Relaxed surfaces of Ba2Sr3CaMg2Si4O16 (P3m1)

Miller indices refer to the conventional cell with roughly a = 5.5 Å, c = 14.1 Å. A slab's termination, or an adsorbate's site, needn't be the most stable one. Unless it was free, the lattice is the bulk crystal's, which may come from another functional.

A (11-24) slab (10 Ba, 5 Ca, 10 Mg, 80 O, 20 Si and 15 Sr atoms), relaxed in r2SCAN+rVV10 with the first 64 atoms held:
140
Lattice="9.4505 0 0 0 17.6592 0 0 0 28.7367" pbc="T T F"
O 1.575 0.327 12.19
Ba 4.725 0.376 12.228
Mg 0 4.789 12.227
O 7.875 9.233 12.25
O 7.875 0.412 12.257
O 1.575 9.233 12.25
Ba 4.725 9.235 12.251
Mg 0 13.657 12.257
O 5.551 3.007 12.476
O 5.551 11.898 12.524
O 0.826 2.924 12.582
O 0.826 11.815 12.629
Sr 6.3 5.675 12.923
Ca 6.3 14.53 12.943
O 1.648 5.769 12.997
O 1.65 14.613 13.008
Si 1.575 1.595 13.186
Si 1.575 10.494 13.241
Si 3.15 6.29 13.407
Si 3.15 15.131 13.416
O 3.073 2.123 13.601
O 3.073 11.013 13.649
Sr 7.875 2.248 13.7
Sr 7.875 11.1 13.718
O 3.901 4.966 14.02
O 3.9 13.81 14.03
O 8.626 4.887 14.12
O 8.625 13.73 14.132
O 6.3 16.3 14.335
Mg 4.725 3.103 14.372
Ba 0 7.549 14.396
O 3.15 7.547 14.395
O 6.3 7.547 14.395
Mg 4.725 11.971 14.402
Ba 0 16.349 14.373
O 3.15 16.386 14.402
O 0.826 1.321 14.621
O 5.551 1.238 14.727
O 0.826 10.212 14.669
O 5.551 10.129 14.774
Sr 1.575 3.989 15.068
O 6.374 4.083 15.142
Ca 1.575 12.844 15.088
O 6.376 12.927 15.153
Si 6.3 17.568 15.331
Si 6.3 8.808 15.386
Si 7.875 4.604 15.552
Si 7.875 13.445 15.561
O 7.798 0.437 15.746
Sr 3.15 0.562 15.845
O 7.798 9.327 15.794
Sr 3.15 9.415 15.863
O 8.626 3.28 16.165
O 8.625 12.124 16.174
O 3.901 3.201 16.265
O 3.9 12.044 16.277
Mg 0 1.417 16.516
O 1.575 5.862 16.54
Ba 4.725 5.863 16.541
O 7.875 5.861 16.54
Mg 0 10.285 16.547
O 1.575 14.614 16.48
Ba 4.725 14.663 16.518
O 7.875 14.7 16.547
O 0.591 5.028 7.97
O 0.562 13.871 8.003
Si 1.667 4.698 9.102
Si 1.636 13.615 9.154
Sr 8.167 5.652 9.304
Sr 8.14 14.527 9.321
O 2.135 3.171 9.402
O 2.941 5.763 9.405
O 2.113 12.094 9.477
O 2.883 14.712 9.463
O 8.745 8.146 9.904
O 8.845 16.895 10.012
Ba 9.238 1.882 10.109
O 6.433 1.992 10.127
Ba 9.201 10.769 10.126
Mg 4.689 6.269 10.191
O 6.36 10.852 10.184
Mg 4.672 15.144 10.211
O 5.58 4.612 10.432
O 0.748 5.023 10.478
O 5.57 13.495 10.483
O 0.71 13.979 10.514
Sr 1.46 7.286 10.842
O 6.275 7.451 10.79
O 6.287 16.302 10.767
Ca 1.429 16.053 10.947
Si 6.333 3.282 11.03
Si 6.314 12.157 11.072
Si 7.797 7.965 11.231
Si 7.8 16.775 11.279
O 7.826 3.824 11.467
Sr 3.137 3.858 11.477
Sr 3.151 12.727 11.53
O 7.825 12.667 11.477
O 3.887 6.641 11.974
O 8.47 6.647 11.967
O 3.893 15.475 11.992
O 8.357 15.442 12.066
O 0.978 8.446 16.801
O 5.574 8.452 16.823
O 0.978 17.218 16.787
O 5.567 17.238 16.772
Ca 6.286 11.198 17.21
O 1.628 2.406 17.293
Sr 6.326 2.353 17.263
O 1.662 11.191 17.392
Si 1.653 15.89 17.506
Si 1.654 7.144 17.553
Si 3.132 2.94 17.717
Si 3.166 11.8 17.75
Sr 7.946 7.771 17.937
Sr 7.988 16.605 17.939
O 3.175 7.667 17.984
O 3.167 16.429 17.953
O 8.674 10.002 18.25
O 8.708 1.209 18.267
O 3.869 1.608 18.326
O 4.03 10.536 18.314
O 3.054 4.244 18.603
Mg 4.772 8.836 18.613
O 3.045 13.126 18.597
Mg 4.765 17.612 18.556
Ba 0.249 4.332 18.653
Ba 0.231 13.118 18.671
O 0.709 15.716 18.837
O 0.7 7.008 18.888
O 7.19 11.877 19.141
O 6.509 0.487 19.344
O 7.337 3.073 19.341
Ca 1.081 9.432 19.342
Sr 1.293 0.552 19.429
O 6.534 9.266 19.431
Si 7.794 1.543 19.644
Si 7.742 10.412 19.582
O 8.915 10.281 20.676
O 8.872 1.203 20.772
